Relaxed point defects in Sc2Ge2O7 (Fd-3m)

Each is one defect in a periodic cell, named by the atoms that it adds and removes. Nearby atoms may have rearranged, and its site needn't be the most stable one. Unless it was free, the lattice is the bulk crystal's, which may come from another functional.

As in place of one Ge atom (AsGe15O56Sc16, charge -1), loosely relaxed in r2SCAN:
88
Lattice="0 9.6072 0 -9.6072 0 0 0 0 9.6072" pbc="T T T"
Sc -9.555 0.053 0.047
Ge -2.381 2.42 0.039
Sc -7.155 2.453 0.042
Ge -7.188 7.227 0.04
Sc -2.319 7.288 0.094
O -1.168 3.619 0.802
O -5.989 8.44 0.802
O -3.594 6.013 1.021
O -8.364 1.244 1.243
O -5.545 1.204 1.206
O -1.565 1.206 1.207
O -8.403 4.062 1.206
O -0.781 6.047 1.2
O -8.401 8.043 1.207
O -3.561 8.826 1.2
O -3.569 3.196 1.26
O -6.412 6.038 1.26
O -6.012 3.595 1.607
O -1.195 8.412 1.649
Sc -2.458 4.786 2.346
Sc -4.821 7.148 2.345
Ge -2.381 0.04 2.421
Ge -4.803 2.416 2.414
Ge -7.192 4.804 2.414
Ge -9.567 7.227 2.422
Sc -7.156 0.041 2.451
Sc -9.566 2.452 2.451
O -3.568 1.264 3.193
O -8.343 6.04 3.193
O -1.167 0.803 3.619
O -6.01 1.608 3.596
O -8 3.597 3.597
O -4.024 3.635 3.633
O -1.246 3.594 3.594
O -5.972 5.583 3.633
O -3.47 6.136 3.551
O -8.805 8.441 3.619
O -6.014 8.361 3.593
O -1.067 6.459 3.671
O -3.149 8.54 3.671
O -8.402 1.207 4.062
Ge -2.421 7.186 4.73
Sc -2.46 2.345 4.781
Ge -7.191 2.416 4.805
Sc -7.263 7.147 4.782
Sc -4.763 9.459 4.85
Ge -0.013 9.594 4.839
Sc -0.148 4.845 4.85
As -4.74 4.867 4.866
O -5.971 3.636 5.583
O -1.24 8.368 5.666
O -1.822 5.834 5.834
O -3.774 7.785 5.833
O -3.595 1.024 6.012
O -0.783 1.2 6.047
O -6.413 1.262 6.038
O -8.346 3.195 6.039
O -8.584 6.012 6.013
O -8.407 8.825 6.047
O -3.469 3.552 6.132
O -6.056 6.138 6.132
O -1.065 3.674 6.464
O -5.935 8.542 6.464
Sc -4.821 2.348 7.147
Sc -7.259 4.786 7.148
Ge -7.187 0.041 7.227
Ge -9.567 2.421 7.227
Ge -2.422 4.73 7.185
Ge -4.878 7.185 7.185
Sc -2.323 0.086 7.284
Sc -9.522 7.284 7.284
O -3.784 5.824 7.776
O -8.402 1.205 8.042
O -5.989 0.804 8.441
O -1.193 1.645 8.414
O -8.804 3.619 8.441
O -6.014 3.593 8.362
O -1.244 5.668 8.369
O -7.963 8.415 8.414
O -3.94 8.363 8.368
O -3.148 3.667 8.536
O -5.94 6.46 8.537
O -1.138 8.47 8.471
O -3.56 1.197 8.825
O -8.41 6.047 8.825
Sc -4.76 4.848 9.456
Ge -0.015 4.838 9.593
Ge -4.769 9.592 9.593

As in place of one Ge atom (AsGe15O56Sc16, atomic moments summing to 0.9 μB), loosely relaxed in r2SCAN:
88
Lattice="0 9.6072 0 -9.6072 0 0 0 0 9.6072" pbc="T T T"
Sc -9.584 0.024 0.019
Ge -4.793 -0.001 0
Sc -7.181 2.426 0.02
Ge -2.392 2.409 0.018
Ge -0.001 4.814 0
Ge -7.199 7.216 0.018
Sc -2.37 7.237 0.029
O -1.19 3.612 0.799
O -5.995 8.417 0.799
O -3.594 6.013 1.142
O -8.387 1.221 1.219
O -5.582 1.202 1.204
O -1.588 1.205 1.205
O -3.588 3.2 1.23
O -8.405 4.025 1.204
O -6.407 6.02 1.229
O -0.785 6.019 1.205
O -8.402 8.02 1.205
O -3.589 8.822 1.205
O -6.007 3.6 1.608
O -1.2 8.408 1.624
Sc -7.182 0.019 2.425
Ge -2.392 0.019 2.409
Sc -9.588 2.425 2.425
Ge -4.804 2.402 2.402
Ge -7.205 4.803 2.402
Sc -2.405 4.81 2.375
Ge -9.588 7.215 2.409
Sc -4.797 7.203 2.375
O -3.586 1.232 3.199
O -8.375 6.021 3.199
O -1.19 0.799 3.612
O -6.006 1.608 3.601
O -7.999 3.602 3.601
O -4.025 3.621 3.618
O -1.22 3.606 3.607
O -5.987 5.582 3.618
O -1.15 6.427 3.628
O -8.808 8.418 3.612
O -6.002 8.387 3.606
O -3.181 8.458 3.627
O -3.553 6.055 3.841
O -8.404 1.204 4.025
Ge 0 0 4.815
Ge -7.205 2.403 4.803
Sc -2.405 2.374 4.809
As -4.786 4.822 4.82
Sc -0.052 4.824 4.827
Sc -7.234 7.202 4.809
Ge -2.395 7.213 4.786
Sc -4.784 9.555 4.827
O -5.987 3.62 5.581
O -1.204 8.403 5.622
O -3.594 1.143 6.012
O -6.407 1.231 6.02
O -0.786 1.205 6.019
O -8.377 3.2 6.02
O -8.464 6.013 6.013
O -1.664 5.967 5.966
O -3.641 7.943 5.966
O -8.402 8.822 6.019
O -3.552 3.841 6.052
O -5.766 6.056 6.053
O -1.149 3.629 6.429
O -5.979 8.459 6.429
Ge -7.198 0.019 7.215
Sc -2.373 0.023 7.235
Ge -9.589 2.409 7.215
Sc -4.796 2.376 7.202
Sc -7.231 4.812 7.203
Ge -2.395 4.786 7.212
Sc -9.585 7.234 7.235
Ge -4.821 7.212 7.212
O -3.645 5.962 7.939
O -8.403 1.205 8.019
O -5.995 0.801 8.417
O -1.198 1.623 8.409
O -8.807 3.613 8.417
O -6 3.606 8.387
O -1.206 5.622 8.403
O -7.985 8.41 8.409
O -3.986 8.401 8.403
O -1.178 8.43 8.431
O -3.18 3.625 8.455
O -5.982 6.428 8.456
O -3.588 1.204 8.822
O -8.404 6.019 8.822
Sc -4.781 4.827 9.553

As in place of one Ge atom (AsGe31O112Sc32, charge +1), relaxed in r2SCAN:
176
Lattice="-9.6072 0 9.6072 0 9.6072 9.6072 -9.6072 9.6072 0" pbc="T T T"
Sc -4.805 4.803 0.001
O -1.613 1.2 1.201
O -3.607 3.196 1.192
O -6.411 5.999 1.191
O -8.407 7.994 1.2
Ge -4.804 2.401 2.402
Sc -0.009 2.396 2.397
Ge -7.206 4.803 2.402
Sc -2.403 4.803 2.403
Ge -9.61 7.207 2.405
Sc -4.803 7.204 2.403
Ge -12.007 9.602 2.405
Sc -7.21 9.598 2.397
O -3.607 1.19 3.197
O -8.416 6 3.197
O -4.008 3.601 3.602
O -1.2 3.602 3.603
O -6.006 5.6 3.601
O -8.816 8.403 3.604
O -6.005 8.408 3.603
O -10.811 10.397 3.605
O -3.601 6.006 4.008
O -8.41 10.805 4.007
Sc -4.803 0.001 4.803
Ge -7.206 2.401 4.804
Sc -2.402 2.402 4.804
Sc -9.607 4.802 4.803
Ge -4.804 4.803 4.804
Sc -0.001 4.805 4.804
Ge -12.002 7.211 4.818
Sc -7.204 7.205 4.804
Ge -2.401 7.206 4.805
Ge -9.607 9.607 4.804
Sc -4.803 9.607 4.805
O -6.006 3.601 5.6
O -10.803 8.41 5.602
O -6.411 1.192 6.001
O -8.417 3.196 6
O -3.601 4.007 6.007
O -11.208 6.009 6.01
O -8.407 6.004 6.005
O -5.599 6.006 6.006
O -1.605 6.006 6.007
O -13.204 8.006 6.01
O -3.601 8.002 6.007
O -8.402 8.817 6.003
O -13.209 10.807 6.006
O -10.398 10.811 6.003
O -6.406 10.835 6.013
O -8.382 12.807 6.012
O -5.999 8.417 6.411
O -10.799 13.214 6.412
Ge -9.612 2.404 7.207
Sc -4.804 2.402 7.205
Ge -12.004 4.817 7.212
Sc -7.205 4.803 7.205
Ge -2.401 4.804 7.206
Ge -14.397 7.212 7.212
Sc -9.598 7.21 7.211
Ge -4.803 7.206 7.206
Sc -0.007 7.204 7.206
Ge -16.81 9.604 7.208
Sc -12.003 9.616 7.211
Ge -7.207 9.612 7.202
Sc -2.401 9.599 7.205
Ge -9.603 12.007 7.203
Sc -7.246 14.408 7.243
Sc -4.801 11.966 7.251
O -8.407 1.2 7.995
O -13.206 6.009 8.006
O -3.601 6.006 8.003
O -8.405 10.809 8.002
O -8.817 3.604 8.403
O -6.005 3.603 8.408
O -10.805 5.601 8.411
O -6 6.411 8.416
O -13.613 8.41 8.411
O -10.805 8.409 8.409
O -7.994 8.407 8.407
O -4.008 8.408 8.408
O -1.201 8.406 8.406
O -15.61 10.398 8.404
O -6 10.4 8.403
O -10.807 11.22 8.408
O -12.804 13.214 8.417
O -8.813 13.214 8.403
O -6.008 13.207 8.4
O -10.806 15.206 8.408
O -8.403 6.003 8.816
O -13.211 10.811 8.818
O -3.607 10.812 8.815
O -8.403 15.608 8.813
Ge -12.007 2.404 9.604
Sc -7.211 2.397 9.599
Ge -9.607 4.803 9.608
Sc -4.803 4.804 9.607
Ge -16.81 7.206 9.603
Sc -12.003 7.21 9.617
Ge -7.207 7.202 9.611
Sc -2.402 7.205 9.6
Ge -14.411 9.607 9.608
Sc -9.606 9.608 9.609
Ge -4.803 9.607 9.608
Sc -0.001 9.605 9.606
Ge -12.012 12.007 9.612
Sc -7.205 12.009 9.615
Ge -9.607 14.411 9.607
O -10.811 3.604 10.399
O -15.61 8.402 10.398
O -6 8.402 10.401
O -10.811 13.214 10.401
O -8.41 4.006 10.804
O -13.209 6.004 10.807
O -10.397 6.003 10.812
O -6.408 6.012 10.832
O -8.405 8.002 10.809
O -13.211 8.816 10.812
O -3.606 8.813 10.812
O -18.016 10.805 10.806
O -15.208 10.804 10.806
O -11.212 10.809 10.81
O -8.405 10.808 10.809
O -5.599 10.806 10.807
O -13.202 12.807 10.835
O -8.407 13.615 10.807
O -13.207 15.614 10.815
O -10.401 15.607 10.812
O -10.807 8.406 11.221
O -15.616 13.205 11.209
O -6.006 13.208 11.213
O -10.809 18.012 11.213
Ge -7.211 4.791 12.003
Ge -9.602 7.202 12.008
Sc -4.806 7.246 11.967
Ge -12.012 9.611 12.008
Sc -7.205 9.615 12.01
Ge -14.424 12.004 12.004
Sc -9.599 12.009 12.009
Sc -11.967 14.411 11.968
O -8.38 6.013 12.808
O -13.202 10.834 12.808
O -10.798 6.411 13.215
O -12.803 8.416 13.215
O -8.813 8.403 13.215
O -6.007 8.401 13.207
O -10.812 10.401 13.215
O -15.615 11.21 13.207
O -6.006 11.212 13.209
O -17.613 13.206 13.205
O -13.671 13.236 13.238
O -10.815 13.207 13.207
O -8.002 13.208 13.208
O -15.583 15.154 13.232
O -10.833 16.014 13.202
O -12.807 17.987 13.203
O -8.408 10.807 13.616
O -13.233 15.586 13.67
Sc -7.246 7.25 14.413
Ge -9.607 9.607 14.411
Ge -16.818 12.004 14.398
Sc -11.97 11.968 14.41
As -14.411 14.415 14.411
O -10.806 8.407 15.206
O -15.589 13.241 15.151
O -8.402 8.814 15.608
O -13.206 10.814 15.616
O -10.401 10.811 15.608
O -13.239 13.671 15.588
O -18.007 15.615 15.615
O -15.152 15.59 15.584
O -10.835 13.201 16.015
O -15.619 17.989 16.016
O -10.809 11.212 18.013
O -12.806 13.202 17.989
O -15.619 16.014 17.988
O -17.609 18.012 18.012

As in place of one Ge atom (AsGe15O56Sc16, charge +1), loosely relaxed in HSE06:
88
Lattice="0 9.6072 0 -9.6072 0 0 0 0 9.6072" pbc="T T T"
Ge -4.804 0 0
Sc -7.211 2.4 0
Ge -2.403 2.402 0.001
Ge 0 4.804 0
Sc -2.397 7.21 0
O -1.209 3.61 0.789
O -5.997 8.397 0.789
O -8.409 1.202 1.199
O -5.601 1.195 1.198
O -1.609 1.202 1.203
O -3.598 3.202 1.219
O -8.41 4.006 1.196
O -6.406 6.008 1.214
O -3.599 6.009 1.206
O -0.791 5.998 1.208
O -8.404 8 1.201
O -3.61 8.817 1.208
O -6.009 3.597 1.604
O -1.203 8.404 1.609
Sc -7.211 0.001 2.397
Ge -2.403 0 2.401
Ge -4.814 2.395 2.395
Sc -0.001 2.399 2.399
Ge -7.211 4.794 2.395
Sc -2.359 4.805 2.359
Ge -9.606 7.204 2.401
Sc -4.807 7.247 2.357
O -3.599 1.217 3.203
O -8.388 6.01 3.2
O -1.209 0.789 3.609
O -6.009 1.606 3.599
O -8.003 3.598 3.596
O -4.062 3.628 3.633
O -1.208 3.6 3.599
O -5.97 5.546 3.624
O -1.215 6.407 3.598
O -8.819 8.401 3.607
O -6.01 8.401 3.598
O -3.201 8.389 3.597
O -8.41 1.197 4.005
O -3.626 5.973 4.06
Sc -4.803 0 4.802
Ge 0.001 0.001 4.804
Ge -7.212 2.397 4.794
Sc -2.358 2.36 4.803
As -4.803 4.805 4.802
Sc 0 4.806 4.801
Ge -2.396 7.21 4.813
Sc -7.249 7.252 4.805
O -5.984 3.639 5.543
O -1.196 8.41 5.599
O -6.405 1.221 6.01
O -3.597 1.207 6.007
O -0.79 1.207 5.998
O -8.392 3.203 6.008
O -3.635 4.06 5.978
O -8.399 6.009 6.007
O -5.548 5.981 5.971
O -1.604 6.008 6.009
O -3.598 8.004 6.008
O -8.397 8.817 5.996
O -1.219 3.597 6.406
O -6.009 8.392 6.405
Ge -7.205 0.002 7.204
Ge 0 2.402 7.204
Sc -7.248 4.799 7.242
Ge -2.398 4.813 7.21
Ge -4.794 7.211 7.209
Sc 0 7.206 7.211
Sc -2.395 9.605 7.207
Sc -4.801 2.356 7.254
O -8.404 1.203 7.998
O -3.6 6.008 8.002
O -5.997 0.79 8.399
O -1.204 1.609 8.404
O -8.819 3.61 8.397
O -6.009 3.598 8.399
O -3.202 3.597 8.391
O -1.199 5.599 8.41
O -6.011 6.405 8.386
O -7.998 8.406 8.403
O -4.007 8.41 8.409
O -1.199 8.406 8.407
O -3.611 1.21 8.817
O -8.401 5.999 8.816
Sc 0 0 9.606
Sc -4.805 4.805 9.605
Ge -7.206 7.204 9.605

As in place of one Ge atom (AsGe15O56Sc16, atomic moments summing to 0.9 μB), loosely relaxed in HSE06:
88
Lattice="0 9.6072 0 -9.6072 0 0 0 0 9.6072" pbc="T T T"
Sc -9.588 0.02 0.015
Sc -7.185 2.423 0.016
Ge -2.391 2.41 0.022
Ge -7.197 7.216 0.022
Sc -2.372 7.235 0.029
O -1.188 3.615 0.801
O -5.992 8.419 0.801
O -3.593 6.015 1.141
O -8.389 1.218 1.217
O -5.581 1.201 1.203
O -1.588 1.205 1.205
O -3.582 3.201 1.242
O -8.406 4.027 1.203
O -6.406 6.025 1.242
O -0.786 6.019 1.207
O -8.403 8.019 1.205
O -3.588 8.822 1.207
O -6.012 3.596 1.604
O -1.2 8.407 1.623
Sc -7.185 0.015 2.421
Ge -2.391 0.023 2.411
Sc -9.592 2.422 2.421
Ge -4.808 2.402 2.402
Ge -7.206 4.799 2.401
Sc -2.404 4.815 2.38
Ge -9.585 7.216 2.411
Sc -4.791 7.204 2.38
O -3.58 1.244 3.2
O -8.364 6.027 3.2
O -1.187 0.801 3.615
O -6.01 1.604 3.597
O -8.003 3.597 3.597
O -4.044 3.625 3.624
O -1.221 3.607 3.608
O -5.982 5.564 3.624
O -1.137 6.429 3.631
O -8.807 8.42 3.615
O -6 8.387 3.608
O -3.178 8.471 3.632
O -3.545 6.062 3.816
O -8.405 1.203 4.025
Ge -7.205 2.402 4.799
Sc -2.404 2.379 4.815
As -4.791 4.818 4.817
Sc -0.052 4.825 4.828
Sc -7.229 7.204 4.814
Ge -2.398 7.21 4.777
Sc -4.782 9.555 4.828
Ge -0.001 9.606 4.818
O -5.983 3.625 5.564
O -1.208 8.399 5.621
O -3.594 1.141 6.014
O -6.407 1.242 6.026
O -0.786 1.207 6.019
O -8.365 3.201 6.026
O -8.467 6.014 6.013
O -1.676 5.954 5.954
O -3.653 7.931 5.954
O -8.4 8.821 6.019
O -3.545 3.815 6.061
O -5.793 6.063 6.061
O -1.136 3.633 6.429
O -5.974 8.471 6.429
Ge -7.197 0.022 7.216
Sc -2.376 0.023 7.232
Ge -9.585 2.411 7.216
Sc -4.791 2.381 7.204
Sc -7.228 4.817 7.204
Ge -2.398 4.777 7.209
Sc -9.584 7.232 7.232
Ge -4.83 7.209 7.209
O -3.658 5.95 7.929
O -8.403 1.205 8.018
O -5.992 0.801 8.419
O -1.199 1.623 8.408
O -8.807 3.615 8.419
O -6 3.608 8.387
O -1.21 5.621 8.399
O -7.985 8.408 8.408
O -3.986 8.397 8.399
O -1.181 8.426 8.425
O -3.178 3.63 8.469
O -5.978 6.429 8.468
O -3.588 1.206 8.821
O -8.402 6.019 8.821
Sc -4.78 4.828 9.554
Ge -0.002 4.818 9.605
Ge -4.79 9.605 9.605

As in place of one Ge atom (AsGe15O56Sc16, charge -1), relaxed in HSE06:
88
Lattice="0 9.6072 0 -9.6072 0 0 0 0 9.6072" pbc="T T T"
Ge -2.379 2.424 0.043
Sc -7.152 2.456 0.039
Ge -7.184 7.228 0.043
Sc -9.549 0.059 0.051
Sc -2.313 7.294 0.097
O -1.169 3.627 0.802
O -5.981 8.439 0.802
O -3.593 6.014 1.009
O -8.359 1.248 1.246
O -5.544 1.202 1.205
O -1.563 1.212 1.213
O -8.405 4.064 1.205
O -0.781 6.054 1.199
O -8.395 8.044 1.213
O -3.553 8.826 1.198
O -3.568 3.192 1.266
O -6.415 6.04 1.266
O -6.017 3.59 1.607
O -1.188 8.42 1.649
Sc -2.466 4.79 2.341
Sc -4.817 7.142 2.342
Ge -2.378 0.044 2.425
Ge -4.807 2.413 2.413
Ge -7.194 4.801 2.412
Ge -9.564 7.229 2.425
Sc -7.152 0.038 2.453
Sc -9.568 2.455 2.454
O -3.566 1.268 3.191
O -8.339 6.042 3.191
O -3.467 6.14 3.53
O -1.167 0.802 3.627
O -6.015 1.607 3.592
O -8 3.592 3.592
O -4.043 3.639 3.638
O -1.255 3.595 3.595
O -5.968 5.565 3.638
O -8.805 8.44 3.627
O -6.012 8.353 3.595
O -1.062 6.46 3.674
O -3.147 8.545 3.674
O -8.403 1.205 4.062
Ge -2.427 7.181 4.721
Sc -2.467 2.339 4.787
Ge -7.194 2.413 4.801
Sc -7.268 7.14 4.787
Ge -0.015 9.593 4.845
Sc -0.163 4.849 4.853
As -4.749 4.858 4.858
Sc -4.758 9.445 4.853
O -5.968 3.639 5.567
O -1.244 8.364 5.665
O -1.835 5.828 5.828
O -3.78 7.772 5.828
O -3.594 1.01 6.014
O -6.415 1.268 6.041
O -8.339 3.193 6.041
O -8.597 6.014 6.013
O -0.781 1.199 6.054
O -3.466 3.531 6.137
O -6.077 6.141 6.137
O -8.409 8.826 6.054
O -1.061 3.677 6.463
O -5.931 8.546 6.463
Sc -4.815 2.343 7.142
Sc -7.265 4.793 7.142
Ge -7.182 0.043 7.229
Ge -9.564 2.426 7.229
Ge -2.428 4.721 7.18
Ge -4.886 7.18 7.18
Sc -2.317 0.089 7.29
Sc -9.518 7.291 7.29
O -3.789 5.819 7.765
O -8.395 1.212 8.042
O -5.981 0.803 8.44
O -1.186 1.648 8.421
O -8.805 3.627 8.44
O -6.013 3.595 8.353
O -1.248 5.666 8.364
O -7.959 8.421 8.421
O -3.941 8.359 8.364
O -3.147 3.671 8.543
O -5.937 6.46 8.543
O -1.133 8.475 8.474
O -3.552 1.195 8.826
O -8.412 6.055 8.826
Sc -4.756 4.851 9.444
Ge -0.017 4.845 9.591
Ge -4.763 9.59 9.591
